Relaxed structures from a DFT study of Y on Si's site in SiC (P63mc)

They can include metastable forms and reference structures, such as a clean host or a free molecule. Learned potentials proposed many of the starting structures, and made any amorphous part.

A periodic cell (C200Si199Y, charge +1), relaxed in r2SCAN:
400
Lattice="15.3893 0 0 -7.6947 13.3275 0 0 0 20.1545" pbc="T T T"
Si 0 0 -0.001
Si 3.078 0 -0.001
Si 6.155 0 -0.001
Si -1.541 2.667 -0.001
Si 1.539 2.666 -0.001
Si 4.616 2.666 -0.001
Si 7.696 2.667 -0.001
Si -3.079 5.332 -0.002
Si 9.234 5.332 -0.002
Si -4.617 7.996 0
Si -1.54 7.996 -0.002
Si 7.695 7.996 -0.002
Si -6.156 10.663 0
Si -3.078 10.663 0
C 0 0 1.891
C 3.078 0.001 1.891
C 6.155 0 1.891
C 9.235 0.001 1.886
C 12.31 0.001 1.886
C -1.541 2.667 1.888
C 1.539 2.667 1.89
C 4.616 2.667 1.89
C 7.696 2.667 1.888
C 10.772 2.667 1.888
C -3.079 5.332 1.888
C -0.002 5.333 1.886
C 3.078 5.334 1.884
C 6.157 5.333 1.886
C 9.234 5.332 1.888
C -4.617 7.997 1.889
C -1.539 7.997 1.887
C 1.539 7.998 1.886
C 4.616 7.998 1.886
C 7.695 7.997 1.887
C -6.156 10.664 1.892
C -3.078 10.664 1.892
C 0.001 10.661 1.885
C 3.078 10.662 1.886
C 6.154 10.661 1.885
Si -0.003 1.779 2.511
Si 3.078 1.776 2.516
Si 6.158 1.779 2.511
Si 9.234 1.778 2.515
Si 12.31 1.778 2.515
Si -1.54 4.445 2.515
Si 1.539 4.448 2.509
Si 4.617 4.448 2.509
Si 7.695 4.445 2.515
Si 10.772 4.444 2.517
Si -3.078 7.109 2.517
Si 0 7.11 2.514
Si 3.078 7.111 2.514
Si 6.155 7.11 2.514
Si 9.233 7.109 2.517
Si -4.617 9.772 2.516
Si -1.537 9.773 2.513
Si 1.54 9.774 2.514
Si 4.616 9.774 2.514
Si 7.692 9.773 2.513
Si -6.153 12.441 2.519
Si -3.081 12.441 2.519
Si 0.003 12.437 2.509
Si 3.078 12.438 2.513
Si 6.152 12.437 2.509
C -0.003 1.78 4.408
C 3.078 1.777 4.422
C 6.158 1.78 4.408
C 9.234 1.777 4.412
C 12.31 1.777 4.412
C -1.54 4.445 4.413
C 7.695 4.445 4.413
C 10.772 4.444 4.414
C 1.539 4.453 4.403
C 4.616 4.453 4.403
C -3.078 7.11 4.414
C 0.001 7.111 4.41
C 3.078 7.112 4.411
C 6.155 7.111 4.41
C 9.233 7.11 4.414
C -4.617 9.774 4.412
C -1.534 9.773 4.407
C 1.54 9.773 4.412
C 4.615 9.773 4.412
C 7.689 9.773 4.407
C -6.153 12.443 4.426
C -3.081 12.443 4.426
C 0.007 12.435 4.403
C 3.078 12.437 4.409
C 6.148 12.435 4.403
Si 9.237 -0.001 5.028
Si 12.307 -0.001 5.028
Si 1.534 2.681 5.009
Si 4.621 2.681 5.009
Si 7.698 2.669 5.03
Si 10.772 2.667 5.033
Si 13.847 2.669 5.03
Si -3.079 5.333 5.035
Si -0.002 5.338 5.028
Si 3.078 5.338 5.028
Si 6.157 5.338 5.028
Si 9.234 5.333 5.035
Si -4.617 7.997 5.036
Si -1.538 7.997 5.032
Si 1.539 7.998 5.033
Si 4.616 7.998 5.033
Si 7.693 7.997 5.032
Si -3.072 10.655 5.024
Si 0.003 10.66 5.031
Si 3.078 10.661 5.033
Si 6.152 10.66 5.031
Si 9.227 10.655 5.024
Si -1.526 13.325 5.011
Si 7.681 13.325 5.011
Si 3.078 0.004 5.053
C 1.531 2.699 6.895
C 4.624 2.699 6.895
C 7.698 2.668 6.924
C 10.772 2.666 6.925
C 13.847 2.668 6.924
C -3.078 5.333 6.926
C -0.002 5.341 6.919
C 3.078 5.337 6.923
C 6.157 5.341 6.919
C 9.234 5.333 6.926
C -4.617 7.998 6.929
C -1.535 7.996 6.922
C 1.54 7.998 6.925
C 4.615 7.998 6.925
C 7.69 7.996 6.922
C -3.061 10.651 6.905
C 0.004 10.66 6.924
C 3.078 10.661 6.925
C 6.151 10.66 6.924
C 9.216 10.651 6.905
C -1.509 13.318 6.895
C 1.546 13.324 6.919
C 4.609 13.324 6.919
C 7.664 13.318 6.895
C 3.078 0.01 7.027
Si 1.456 0.937 7.483
Si 4.699 0.937 7.483
Si 7.716 0.891 7.545
Si 13.828 0.891 7.546
Si -0.014 3.574 7.544
Si 3.078 3.564 7.538
Si 6.169 3.574 7.544
Si -4.617 11.464 7.543
Si -1.533 11.545 7.546
Si 7.689 11.545 7.546
Si 10.772 0.889 7.552
Si 9.238 3.558 7.555
Si 12.307 3.558 7.555
Si -1.541 6.223 7.554
Si 1.537 6.225 7.553
Si 4.618 6.225 7.553
Si 7.696 6.223 7.554
Si 10.772 6.22 7.557
Si -3.071 8.874 7.558
Si 0.002 8.883 7.555
Si 3.078 8.885 7.556
Si 6.154 8.883 7.555
Si 9.226 8.874 7.558
Si 1.542 11.548 7.555
Si 4.613 11.548 7.555
C 1.159 1.098 9.327
C 4.996 1.098 9.327
C 7.752 0.897 9.445
C 10.772 0.891 9.449
C 13.793 0.897 9.445
C 3.078 3.543 9.446
C -0.037 3.597 9.444
C 6.192 3.597 9.444
C -4.617 11.259 9.371
C -1.541 11.548 9.449
C 7.696 11.548 9.449
C 9.241 3.558 9.451
C 12.303 3.558 9.451
C -1.541 6.215 9.45
C 1.54 6.221 9.452
C 4.615 6.221 9.452
C 7.696 6.215 9.45
C 10.772 6.215 9.453
C -3.052 8.839 9.453
C 9.207 8.839 9.453
C 0.004 8.88 9.453
C 3.078 8.883 9.453
C 6.151 8.88 9.453
C 1.542 11.546 9.453
C 4.613 11.546 9.453
Y 3.078 0.084 9.883
Si 7.714 2.674 10.08
Si 10.772 2.666 10.08
Si 13.831 2.674 10.08
Si 1.494 2.752 10.103
Si 4.661 2.752 10.103
Si -3.08 5.333 10.079
Si 3.078 5.343 10.082
Si 9.235 5.333 10.079
Si -0.007 5.359 10.086
Si 6.162 5.359 10.086
Si -1.526 7.981 10.084
Si 1.543 7.999 10.08
Si 4.613 7.999 10.08
Si 7.681 7.981 10.084
Si 10.772 7.986 10.078
Si -3.063 10.604 10.084
Si 9.218 10.604 10.084
Si 0.007 10.652 10.081
Si 3.078 10.655 10.08
Si 6.148 10.652 10.081
Si -1.441 13.307 10.102
Si 1.566 13.314 10.086
Si 4.589 13.315 10.086
Si 7.596 13.307 10.102
C 1.537 2.668 11.975
C 4.618 2.668 11.975
C 7.696 2.665 11.966
C 10.772 2.664 11.966
C 13.848 2.665 11.966
C -3.078 5.33 11.966
C 0 5.334 11.971
C 3.078 5.33 11.968
C 6.155 5.334 11.971
C 9.233 5.33 11.966
C -1.535 7.993 11.971
C 1.539 7.995 11.968
C 4.616 7.995 11.968
C 7.69 7.993 11.971
C 10.772 7.994 11.967
C -3.076 10.657 11.971
C 0 10.659 11.968
C 3.078 10.659 11.968
C 6.155 10.659 11.968
C 9.231 10.657 11.971
C -1.534 13.324 11.974
C 1.542 13.323 11.971
C 4.613 13.323 11.971
C 7.689 13.324 11.974
C 3.078 -0.001 12.147
Si -0.006 1.776 12.606
Si 3.078 1.77 12.638
Si 6.161 1.776 12.606
Si 9.236 1.775 12.601
Si 12.309 1.775 12.601
Si -1.541 4.444 12.601
Si 1.538 4.449 12.61
Si 4.618 4.449 12.61
Si 7.696 4.444 12.601
Si 10.772 4.442 12.599
Si -3.078 7.107 12.6
Si 0.001 7.11 12.606
Si 3.078 7.11 12.602
Si 6.154 7.11 12.606
Si 9.233 7.107 12.6
Si -4.617 9.77 12.604
Si -1.538 9.769 12.605
Si 1.54 9.771 12.602
Si 4.615 9.771 12.602
Si 7.694 9.769 12.605
Si -6.15 12.434 12.63
Si -3.084 12.434 12.63
Si 0.006 12.432 12.61
Si 3.078 12.434 12.607
Si 6.149 12.432 12.61
C 0.001 1.775 14.498
C 3.078 1.797 14.525
C 6.154 1.775 14.498
C 9.233 1.776 14.494
C 12.311 1.776 14.494
C -1.539 4.442 14.494
C 1.537 4.445 14.499
C 4.618 4.445 14.499
C 7.694 4.442 14.494
C 10.772 4.442 14.493
C -3.078 7.107 14.494
C 0 7.107 14.498
C 3.078 7.107 14.495
C 6.155 7.107 14.498
C 9.233 7.107 14.494
C -4.617 9.774 14.499
C -1.537 9.77 14.498
C 1.539 9.772 14.495
C 4.616 9.772 14.495
C 7.692 9.77 14.498
C -6.174 12.428 14.522
C -3.061 12.428 14.522
C 0.003 12.437 14.499
C 3.078 12.437 14.498
C 6.152 12.437 14.499
Si 9.235 -0.001 15.121
Si 12.31 -0.001 15.121
Si -1.539 2.665 15.12
Si 1.537 2.67 15.131
Si 4.618 2.67 15.131
Si 7.695 2.665 15.12
Si 10.772 2.666 15.118
Si -3.079 5.331 15.118
Si -0.002 5.332 15.121
Si 3.078 5.332 15.122
Si 6.157 5.332 15.121
Si 9.234 5.331 15.118
Si -4.617 7.997 15.12
Si -1.539 7.995 15.12
Si 1.539 7.996 15.12
Si 4.616 7.996 15.12
Si 7.695 7.995 15.12
Si -3.074 10.657 15.13
Si 0 10.659 15.121
Si 3.078 10.66 15.12
Si 6.155 10.659 15.121
Si 9.229 10.657 15.13
Si -4.617 13.325 15.114
Si -1.535 13.324 15.13
Si 7.69 13.324 15.13
C 3.078 0 17.008
C 6.159 0.001 17.015
C 9.234 0.001 17.008
C 12.311 0.001 17.008
C 15.386 0.001 17.015
C -1.54 2.666 17.008
C 1.535 2.667 17.015
C 4.62 2.667 17.015
C 7.695 2.666 17.008
C 10.772 2.666 17.005
C -3.079 5.331 17.005
C -0.001 5.331 17.008
C 3.078 5.331 17.008
C 6.157 5.331 17.008
C 9.234 5.331 17.005
C -4.617 7.995 17.008
C -1.54 7.996 17.008
C 1.539 7.996 17.007
C 4.616 7.996 17.007
C 7.695 7.996 17.008
C -3.078 10.658 17.015
C 0 10.662 17.008
C 3.078 10.661 17.007
C 6.155 10.662 17.008
C 9.233 10.658 17.015
Si 1.539 0.888 17.639
Si 4.616 0.888 17.639
Si 7.696 0.889 17.64
Si 10.772 0.889 17.636
Si 13.849 0.889 17.64
Si -0.002 3.555 17.641
Si 3.078 3.554 17.64
Si 6.158 3.555 17.641
Si 9.234 3.554 17.636
Si 12.31 3.554 17.636
Si -1.54 6.219 17.637
Si 1.538 6.22 17.636
Si 4.617 6.22 17.636
Si 7.695 6.219 17.637
Si 10.772 6.219 17.636
Si -3.079 8.883 17.641
Si -0.001 8.884 17.637
Si 3.078 8.885 17.636
Si 6.156 8.884 17.637
Si 9.234 8.883 17.641
Si -1.539 11.55 17.64
Si 7.694 11.55 17.64
Si -4.617 11.55 17.639
Si 1.539 11.55 17.636
Si 4.616 11.55 17.636
C 1.539 0.889 19.535
C 4.616 0.889 19.535
C 7.695 0.89 19.535
C 10.772 0.89 19.531
C 13.849 0.89 19.535
C -0.001 3.555 19.534
C 3.078 3.555 19.533
C 6.157 3.555 19.534
C 9.234 3.555 19.531
C 12.311 3.555 19.531
C -1.54 6.22 19.531
C 1.538 6.22 19.53
C 4.617 6.22 19.53
C 7.695 6.22 19.531
C 10.772 6.22 19.531
C -3.079 8.885 19.535
C -0.001 8.885 19.531
C 3.078 8.885 19.531
C 6.156 8.885 19.531
C 9.234 8.885 19.535
C -4.617 11.551 19.535
C -1.539 11.551 19.534
C 1.539 11.551 19.531
C 4.616 11.551 19.531
C 7.694 11.551 19.534
Si 3.078 5.333 20.15
Si 9.234 0.001 20.152
Si 12.31 0.001 20.152
Si 10.772 2.666 20.152
Si -0.002 5.332 20.152
Si 6.157 5.332 20.152
Si 1.539 7.997 20.151
Si 4.617 7.997 20.151
Si 0.001 10.661 20.151
Si 3.078 10.662 20.151
Si 6.154 10.661 20.151

A periodic cell (C200Si199Y, net moment 1 μB), relaxed in r2SCAN:
400
Lattice="15.3893 0 0 -7.6947 13.3275 0 0 0 20.1545" pbc="T T T"
Si 3.077 5.333 -0.002
Si 6.156 5.333 -0.002
Si 1.538 7.998 0
Si 4.617 7.998 0
Si 7.695 7.998 0
Si -3.078 10.667 0.027
C 3.052 0.027 1.852
C 6.181 0.027 1.852
C 9.237 0.003 1.884
C 12.311 0.001 1.886
C 15.385 0.003 1.884
C 1.531 2.673 1.88
C 4.617 2.672 1.886
C 7.703 2.673 1.88
C 10.774 2.665 1.886
C 13.849 2.665 1.886
C -0.002 5.327 1.883
C 3.076 5.333 1.888
C 6.157 5.333 1.888
C 9.235 5.327 1.883
C 12.311 5.327 1.885
C -1.537 7.975 1.863
C 1.538 7.997 1.891
C 4.617 7.998 1.889
C 7.695 7.997 1.891
C 10.771 7.975 1.863
C 0.02 10.671 1.865
C 3.083 10.665 1.883
C 6.151 10.665 1.883
C 9.213 10.671 1.865
C -3.078 10.674 1.976
Si -3.078 12.533 2.437
Si -0.004 1.779 2.516
Si 3.067 1.799 2.507
Si 6.167 1.799 2.507
Si 9.237 1.779 2.516
Si 12.311 1.777 2.517
Si -1.54 4.441 2.518
Si 1.535 4.446 2.516
Si 7.698 4.446 2.516
Si 10.773 4.441 2.518
Si 4.617 4.45 2.518
Si -3.078 7.104 2.513
Si 0.003 7.098 2.522
Si 3.078 7.11 2.52
Si 6.155 7.11 2.52
Si 9.231 7.098 2.522
Si -4.686 9.733 2.505
Si -1.47 9.733 2.505
Si 1.551 9.776 2.52
Si 4.617 9.776 2.519
Si 7.682 9.776 2.52
Si -6.161 12.44 2.504
Si 0.005 12.44 2.504
Si 3.08 12.439 2.517
Si 6.153 12.439 2.517
C -4.873 9.608 4.321
C -1.283 9.608 4.321
C -3.078 12.914 4.267
C -0.003 1.775 4.414
C 3.053 1.839 4.406
C 6.18 1.839 4.406
C 9.236 1.775 4.414
C 12.311 1.774 4.414
C -1.539 4.434 4.415
C 1.541 4.442 4.412
C 7.692 4.442 4.412
C 10.772 4.434 4.415
C 4.617 4.455 4.413
C -3.078 7.102 4.41
C 0.027 7.056 4.416
C 3.082 7.106 4.415
C 6.151 7.106 4.415
C 9.206 7.056 4.416
C 1.592 9.773 4.416
C 4.617 9.772 4.414
C 7.641 9.773 4.416
C -6.148 12.433 4.407
C -0.008 12.433 4.407
C 3.08 12.439 4.414
C 6.153 12.439 4.414
Y -3.078 10.769 4.888
Si 12.311 0.001 5.039
Si 1.516 2.688 5.045
Si 4.617 2.69 5.038
Si 7.717 2.688 5.045
Si 10.777 2.662 5.039
Si 13.846 2.662 5.039
Si 0.006 5.31 5.043
Si 3.076 5.335 5.039
Si 6.157 5.335 5.039
Si 9.227 5.31 5.043
Si 12.311 5.325 5.038
Si -1.502 7.95 5.034
Si 1.545 7.989 5.037
Si 4.617 7.997 5.038
Si 7.688 7.989 5.037
Si 10.735 7.95 5.034
Si 0.052 10.633 5.036
Si 9.181 10.633 5.036
Si 3.098 10.662 5.042
Si 6.135 10.661 5.042
Si 1.545 13.325 5.039
Si 7.688 13.325 5.039
Si 3.017 0.087 5.053
Si 6.216 0.087 5.053
C 3.076 0 6.932
C 6.157 0 6.932
C 1.535 2.665 6.932
C 4.617 2.667 6.926
C 7.698 2.665 6.932
C 10.773 2.662 6.929
C 13.85 2.662 6.929
C 0 5.323 6.932
C 3.077 5.33 6.928
C 6.156 5.33 6.928
C 9.233 5.323 6.932
C 12.311 5.327 6.929
C -1.538 7.989 6.93
C 1.539 7.994 6.928
C 4.617 7.996 6.928
C 7.694 7.994 6.928
C 10.771 7.989 6.93
C 0.001 10.659 6.931
C 3.081 10.662 6.932
C 6.152 10.662 6.932
C 9.232 10.659 6.931
C 1.539 13.325 6.928
C 4.617 13.326 6.929
C 7.694 13.325 6.928
C -3.078 10.658 7.147
Si 1.533 0.889 7.567
Si 4.617 0.891 7.563
Si 7.7 0.889 7.567
Si 10.773 0.886 7.56
Si 13.849 0.886 7.56
Si -0.004 3.552 7.566
Si 3.076 3.555 7.56
Si 6.157 3.555 7.56
Si 9.237 3.552 7.566
Si 12.311 3.552 7.56
Si -1.539 6.217 7.562
Si 1.537 6.218 7.559
Si 4.617 6.219 7.558
Si 7.696 6.218 7.559
Si 10.772 6.217 7.562
Si -3.078 8.882 7.59
Si -0.003 8.881 7.561
Si 3.077 8.884 7.559
Si 6.156 8.884 7.559
Si 9.236 8.881 7.561
Si -4.617 11.541 7.6
Si -1.54 11.541 7.6
Si 1.539 11.546 7.562
Si 4.617 11.55 7.565
Si 7.694 11.546 7.562
C 1.536 0.89 9.459
C 4.616 0.886 9.459
C 7.697 0.89 9.459
C 10.773 0.887 9.455
C 13.85 0.887 9.455
C -0.001 3.552 9.459
C 3.078 3.553 9.455
C 6.155 3.553 9.455
C 9.234 3.552 9.459
C 12.311 3.551 9.456
C -1.538 6.214 9.458
C 1.538 6.218 9.455
C 4.617 6.218 9.454
C 7.695 6.218 9.455
C 10.771 6.214 9.458
C -3.078 8.859 9.487
C -0.002 8.884 9.46
C 3.077 8.884 9.455
C 6.156 8.884 9.455
C 9.235 8.884 9.46
C 1.542 11.549 9.458
C 4.617 11.55 9.458
C 7.691 11.549 9.458
C -4.638 11.562 9.49
C -1.518 11.562 9.49
Si 3.073 0.002 10.092
Si 6.16 0.002 10.092
Si 1.538 2.666 10.08
Si 4.616 2.664 10.079
Si 7.695 2.666 10.08
Si 10.773 2.664 10.079
Si 13.849 2.664 10.079
Si -3.078 5.329 10.079
Si 0 5.33 10.079
Si 3.077 5.331 10.077
Si 6.156 5.331 10.077
Si 9.233 5.329 10.079
Si -1.539 7.989 10.09
Si 1.537 7.996 10.079
Si 4.617 7.996 10.077
Si 7.696 7.996 10.079
Si 10.772 7.989 10.09
Si -3.078 10.659 10.07
Si 0.006 10.662 10.091
Si 3.079 10.66 10.079
Si 6.154 10.66 10.079
Si 9.227 10.662 10.091
Si 1.54 13.326 10.08
Si 4.616 13.326 10.079
Si 7.693 13.326 10.08
C 0 -0.001 11.968
C 3.078 0.004 11.977
C 6.155 0.004 11.977
C 9.233 -0.001 11.968
C 12.311 -0.001 11.967
C -1.539 2.665 11.967
C 1.539 2.666 11.968
C 4.616 2.666 11.968
C 7.694 2.666 11.968
C 10.772 2.665 11.967
C -3.078 5.33 11.969
C 0.001 5.331 11.969
C 3.078 5.331 11.966
C 6.155 5.331 11.966
C 9.232 5.331 11.969
C -1.535 7.993 11.978
C 1.539 7.995 11.969
C 4.616 7.995 11.967
C 7.694 7.995 11.969
C 10.768 7.993 11.978
C -3.078 10.661 11.969
C 0.004 10.659 11.978
C 3.078 10.66 11.969
C 6.155 10.66 11.969
C 9.229 10.659 11.978
Si 0 1.777 12.597
Si 3.078 1.779 12.602
Si 6.155 1.779 12.602
Si 9.233 1.777 12.597
Si 12.311 1.776 12.597
Si -1.539 4.442 12.597
Si 1.539 4.443 12.597
Si 4.616 4.443 12.597
Si 7.694 4.443 12.597
Si 10.772 4.442 12.597
Si -3.078 7.107 12.601
Si 0.001 7.107 12.602
Si 3.078 7.108 12.597
Si 6.155 7.108 12.597
Si 9.232 7.107 12.602
Si -4.616 9.773 12.6
Si -1.54 9.773 12.6
Si 1.54 9.771 12.602
Si 4.616 9.772 12.597
Si 7.693 9.771 12.602
Si -6.156 12.438 12.601
Si -3.078 12.437 12.6
Si 0 12.438 12.601
Si 3.078 12.438 12.597
Si 6.155 12.438 12.597
C 0 1.778 14.491
C 3.078 1.779 14.496
C 6.155 1.779 14.496
C 9.233 1.778 14.491
C 12.311 1.777 14.491
C -1.539 4.442 14.492
C 1.539 4.444 14.492
C 4.616 4.444 14.492
C 7.694 4.444 14.492
C 10.772 4.442 14.492
C -3.078 7.108 14.496
C 0.001 7.108 14.497
C 3.078 7.108 14.493
C 6.155 7.108 14.493
C 9.232 7.108 14.497
C -4.617 9.774 14.496
C -1.539 9.774 14.496
C 1.54 9.773 14.497
C 4.616 9.773 14.492
C 7.693 9.773 14.497
C -6.157 12.439 14.495
C -3.078 12.439 14.496
C 0 12.439 14.495
C 3.078 12.438 14.491
C 6.155 12.438 14.491
Si -0.002 0 15.112
Si 3.077 0 15.115
Si 6.156 0 15.115
Si 9.235 0 15.112
Si 12.311 0 15.113
Si -1.539 2.666 15.113
Si 1.538 2.667 15.113
Si 4.616 2.668 15.115
Si 7.695 2.667 15.113
Si 10.772 2.666 15.113
Si -3.078 5.33 15.113
Si 0 5.331 15.114
Si 3.078 5.332 15.115
Si 6.155 5.332 15.115
Si 9.233 5.331 15.114
Si -4.617 7.997 15.118
Si -1.54 7.997 15.118
Si 1.54 7.996 15.117
Si 4.616 7.996 15.115
Si 7.693 7.996 15.117
Si -6.156 10.662 15.117
Si -3.078 10.662 15.117
Si 0 10.662 15.117
Si 3.078 10.661 15.115
Si 6.155 10.661 15.115
C 3.077 0.001 17.006
C 6.156 0.001 17.006
C 9.236 0.001 16.999
C 12.311 0.001 17.002
C 15.387 0.001 16.999
C -1.54 2.666 17.002
C 1.538 2.668 17.001
C 4.617 2.669 17.003
C 7.695 2.668 17.001
C 10.773 2.666 17.002
C -3.078 5.33 17.001
C 0 5.331 17.002
C 3.078 5.333 17.004
C 6.155 5.333 17.004
C 9.233 5.331 17.002
C -4.616 7.998 17.008
C -1.541 7.998 17.008
C 1.54 7.997 17.005
C 4.617 7.997 17.005
C 7.693 7.997 17.005
C -6.156 10.664 17.007
C -3.078 10.663 17.007
C -0.001 10.664 17.007
C 3.079 10.662 17.003
C 6.154 10.662 17.003
Si 1.534 0.892 17.626
Si 4.617 0.892 17.628
Si 7.699 0.892 17.626
Si 10.773 0.89 17.631
Si 13.849 0.89 17.631
Si -0.002 3.555 17.631
Si 3.077 3.556 17.632
Si 6.156 3.556 17.632
Si 9.235 3.555 17.631
Si 12.311 3.554 17.632
Si -1.54 6.218 17.63
Si 1.538 6.22 17.634
Si 4.617 6.221 17.635
Si 7.695 6.22 17.634
Si 10.773 6.218 17.63
Si -3.078 8.89 17.64
Si 0.001 8.885 17.634
Si 3.078 8.886 17.635
Si 6.155 8.886 17.635
Si 9.232 8.885 17.634
Si -4.615 11.55 17.637
Si -1.541 11.55 17.637
Si 1.541 11.553 17.629
Si 4.617 11.552 17.632
Si 7.692 11.553 17.629
C 1.529 0.895 19.517
C 4.617 0.894 19.522
C 7.704 0.895 19.517
C 10.774 0.89 19.527
C 13.848 0.89 19.527
C -0.003 3.556 19.525
C 3.076 3.556 19.528
C 6.157 3.556 19.528
C 9.236 3.556 19.525
C 12.311 3.553 19.527
C -1.54 6.215 19.521
C 1.538 6.221 19.53
C 4.617 6.221 19.531
C 7.695 6.221 19.53
C 10.773 6.215 19.521
C -3.078 8.892 19.543
C 0.001 8.886 19.527
C 3.078 8.886 19.531
C 6.155 8.886 19.531
C 9.232 8.886 19.527
C -4.615 11.552 19.538
C -1.541 11.552 19.538
C 1.544 11.555 19.521
C 4.617 11.553 19.527
C 7.689 11.555 19.521
Si 3.066 0.012 20.127
Si 6.167 0.012 20.127
Si 9.238 0.002 20.147
Si 15.385 0.002 20.147
Si 1.534 2.67 20.146
Si 4.617 2.67 20.148
Si 7.699 2.67 20.146
Si -3.078 5.329 20.15
Si -0.002 5.331 20.15
Si 9.235 5.331 20.15
Si -1.537 7.988 20.143
Si 10.77 7.988 20.143
Si 0.009 10.666 20.142
Si 9.224 10.666 20.142
Si 12.311 0.001 20.151
Si -1.54 2.666 20.151
Si 10.774 2.666 20.151
Si 3.08 10.664 20.15
Si 6.153 10.664 20.15
